Relaxed surfaces of HfTa5N10 (Amm2)

Miller indices refer to the conventional cell with roughly a = 10.3 Å, b = 3.9 Å, c = 10.3 Å. A slab's termination, or an adsorbate's site, needn't be the most stable one. Unless it was free, the lattice is the bulk crystal's, which may come from another functional.

A (010) slab (6 Hf, 60 N and 30 Ta atoms), relaxed in r2SCAN:
96
Lattice="10.2955 0 0 0 10.3984 0 0 0 24.7349" pbc="T T F"
N 0.176 4.533 7.247
N 0.176 5.866 7.247
N 10.005 1.705 7.331
N 10.005 8.693 7.331
N 2.382 0 7.44
N 7.307 1.858 7.438
N 2.912 3.365 7.426
N 2.912 7.033 7.426
N 7.307 8.541 7.438
N 7.848 5.199 7.538
Hf 8.431 0 7.57
Ta 1.621 1.799 7.621
Ta 8.69 3.259 7.616
Ta 8.69 7.139 7.616
Ta 1.621 8.6 7.621
Ta 2.089 5.199 7.653
N 7.593 0 9.388
N 4.69 1.438 9.376
Ta 6.564 1.949 9.362
Ta 3.789 3.209 9.391
N 5.637 3.835 9.353
Ta 7.116 5.199 9.408
N 5.637 6.563 9.353
Ta 3.789 7.19 9.391
Ta 6.564 8.45 9.362
N 4.69 8.961 9.376
Hf 3.165 0 9.532
N 1.922 1.858 9.479
N 8.388 3.36 9.471
N 2.617 5.199 9.468
N 8.388 7.038 9.471
N 1.922 8.541 9.479
N 7.11 1.911 11.334
N 3.211 3.382 11.344
N 3.211 7.016 11.344
N 7.11 8.487 11.334
N 2.315 0 11.427
Hf 8.278 0 11.384
N 0.501 3.854 11.439
N 7.846 5.199 11.382
N 0.501 6.544 11.439
N 9.837 1.429 11.468
Ta 1.379 1.965 11.49
Ta 8.961 3.224 11.461
Ta 2.008 5.199 11.464
Ta 8.961 7.174 11.461
Ta 1.379 8.434 11.49
N 9.837 8.97 11.468
Ta 6.527 1.965 13.245
Ta 6.527 8.434 13.245
N 7.463 0 13.308
N 4.689 1.429 13.267
Ta 3.813 3.224 13.274
N 5.649 3.854 13.296
Ta 7.156 5.199 13.271
N 5.649 6.544 13.296
Ta 3.813 7.174 13.274
N 4.689 8.97 13.267
Hf 3.13 0 13.351
N 1.962 1.911 13.401
N 8.359 3.382 13.391
N 2.699 5.199 13.353
N 8.359 7.016 13.391
N 1.962 8.487 13.401
Hf 8.313 0 15.203
N 2.446 0 15.347
N 7.07 1.858 15.256
Ta 8.937 3.209 15.344
N 3.24 3.36 15.263
Ta 1.969 5.199 15.327
N 7.764 5.199 15.267
N 3.24 7.038 15.263
Ta 8.937 7.19 15.344
N 7.07 8.541 15.256
N 9.838 1.438 15.359
Ta 1.416 1.949 15.373
N 0.489 3.835 15.382
N 0.489 6.563 15.382
Ta 1.416 8.45 15.373
N 9.838 8.961 15.359
Ta 6.768 1.799 17.114
Ta 3.543 3.259 17.119
Ta 7.237 5.199 17.082
Ta 3.543 7.139 17.119
Ta 6.768 8.6 17.114
Hf 3.284 0 17.165
N 2.7 5.199 17.196
N 7.529 0 17.294
N 2.16 1.858 17.297
N 8.059 3.365 17.308
N 8.059 7.033 17.308
N 2.16 8.541 17.297
N 4.858 1.705 17.404
N 4.858 8.693 17.404
N 5.324 4.533 17.488
N 5.324 5.866 17.488

A (011) slab (6 Hf, 60 N and 30 Ta atoms), relaxed in r2SCAN with the first 32 atoms held:
96
Lattice="5.5036 0 0 0 20.7969 0 0 0 24.5311" pbc="T T F"
N 5.273 3.394 11.142
N 5.273 7.005 11.142
N 5.273 13.792 11.142
N 5.273 17.403 11.142
N 0.63 0 11.468
Ta 0.843 5.199 11.548
N 0.63 10.398 11.468
Ta 0.843 15.598 11.548
Ta 1.448 1.966 11.777
Ta 1.448 8.433 11.777
Ta 1.448 12.364 11.777
Ta 1.448 18.831 11.777
N 2.285 3.869 12.094
N 2.285 6.53 12.094
N 2.285 14.267 12.094
N 2.285 16.928 12.094
N 3.181 1.43 12.433
N 3.181 8.968 12.433
N 3.181 11.829 12.433
N 3.181 19.367 12.433
Ta 4.019 3.24 12.749
Ta 4.019 7.159 12.749
Ta 4.019 13.638 12.749
Ta 4.019 17.557 12.749
Hf 4.665 0 12.994
Hf 4.665 10.398 12.994
N 5.023 5.199 13.129
N 5.023 15.598 13.129
N 0.206 1.922 13.389
N 0.206 8.477 13.389
N 0.206 12.32 13.389
N 0.206 18.875 13.389
N 1.226 3.411 7.505
N 1.231 6.997 7.507
N 1.587 13.746 7.514
N 1.582 17.438 7.508
N 1.967 0.049 7.743
N 1.97 10.352 7.752
Ta 2.067 5.192 8.048
Ta 2.266 15.602 8.017
Ta 2.632 12.118 8.141
Ta 2.62 19.078 8.131
Ta 2.619 2.035 8.207
Ta 2.628 8.359 8.209
N 3.634 3.884 8.433
N 3.646 6.522 8.408
N 4.158 14.906 8.452
N 4.147 16.279 8.457
N 4.543 12.047 8.605
N 4.527 19.137 8.608
N 4.506 1.42 8.732
N 4.516 8.981 8.732
Ta 5.304 3.21 9.043
Ta 5.313 7.185 9.027
Ta 0.084 13.61 9.068
Ta 0.075 17.587 9.085
Hf 0.429 0.05 9.334
Hf 0.434 10.349 9.323
N 0.923 5.208 9.539
N 1.147 15.593 9.532
N 1.618 18.94 9.735
N 1.594 1.877 9.752
N 1.611 8.52 9.766
N 1.633 12.254 9.751
N 3.901 3.41 14.763
N 3.847 6.97 14.773
N 3.832 13.824 14.763
N 3.892 17.393 14.756
N 4.433 10.404 15.098
N 4.742 20.792 15.111
Ta 5.1 5.108 15.2
Ta 5.102 15.688 15.215
Ta 0.126 1.971 15.449
Ta 5.283 8.36 15.386
Ta 5.27 12.433 15.392
Ta 0.116 18.84 15.455
N 0.955 3.911 15.789
N 0.946 16.886 15.8
N 0.921 6.845 15.916
N 0.908 13.961 15.915
N 1.833 1.422 16.09
N 1.303 9.768 16.115
N 1.302 11.041 16.116
N 1.826 19.374 16.097
Ta 2.89 3.165 16.325
Ta 2.884 17.64 16.323
Ta 2.85 6.848 16.384
Ta 2.84 13.951 16.376
Hf 3.379 0.007 16.582
Hf 3.263 10.397 16.683
N 3.635 5.131 16.777
N 3.635 15.665 16.769
N 4.273 1.923 17.024
N 3.902 8.403 17.021
N 3.9 12.403 17.017
N 4.269 18.872 17.026

A (302) slab (4 Hf, 40 N and 20 Ta atoms), relaxed in r2SCAN with the first 26 atoms held:
64
Lattice="3.894 0 0 1.947 18.6177 0 0 0 25.9695" pbc="T T F"
N 3.894 10.092 10.942
Ta 3.894 17.025 10.923
Ta 3.894 7.857 11.025
Ta 1.947 10.559 11.309
Ta 1.947 1.398 11.401
N 1.947 8.272 11.491
N 3.894 1.985 11.611
Hf 1.947 14.509 11.599
N 1.947 12.395 11.9
N 3.894 15.201 12.065
N 3.894 18.262 12.402
N 3.894 4.482 12.719
N 3.894 7.653 13.25
N 1.947 10.238 13.387
N 1.947 2.161 13.504
Ta 1.947 8.216 13.629
Ta 3.894 2.677 13.798
N 1.947 14.362 13.817
Ta 1.947 12.127 13.9
Ta 3.894 14.829 14.184
Ta 3.894 5.668 14.276
N 3.894 12.542 14.366
Hf 1.947 0.162 14.474
N 1.947 6.255 14.486
N 3.894 16.665 14.775
N 3.894 0.853 14.94
N 1.947 1.857 7.48
N 3.894 12.05 7.52
N 1.947 17.914 7.605
Ta 1.947 0.017 7.943
N 1.947 5.679 7.895
Ta 1.947 12.49 8.055
Ta 1.947 3.567 8.352
Ta 3.894 6.123 8.496
N 3.894 3.956 8.65
Ta 1.947 16.069 8.663
N 3.894 16.35 8.716
N 3.894 8.108 8.843
Hf 3.894 10.133 8.845
N 1.947 10.888 9.145
N 1.947 14.057 9.099
N 1.947 0.197 9.868
N 1.947 3.409 10.394
N 3.894 5.995 10.43
N 1.947 16.513 10.58
Ta 3.894 3.927 10.886
N 3.894 3.866 15.244
N 1.947 8.726 15.533
N 1.947 12.007 16.084
N 3.894 6.35 16.306
N 3.894 14.556 16.383
Ta 3.894 12.216 16.462
N 1.947 0.036 16.677
Ta 1.947 6.736 16.77
Ta 3.894 16.682 16.881
Ta 3.894 0.603 16.956
Ta 1.947 9.686 17.136
Hf 3.894 4.241 17.289
N 3.894 10.483 17.32
N 1.947 16.853 17.423
N 3.894 14.085 17.534
N 1.947 4.944 17.675
N 3.894 2.199 17.775
N 1.947 8.118 18.124
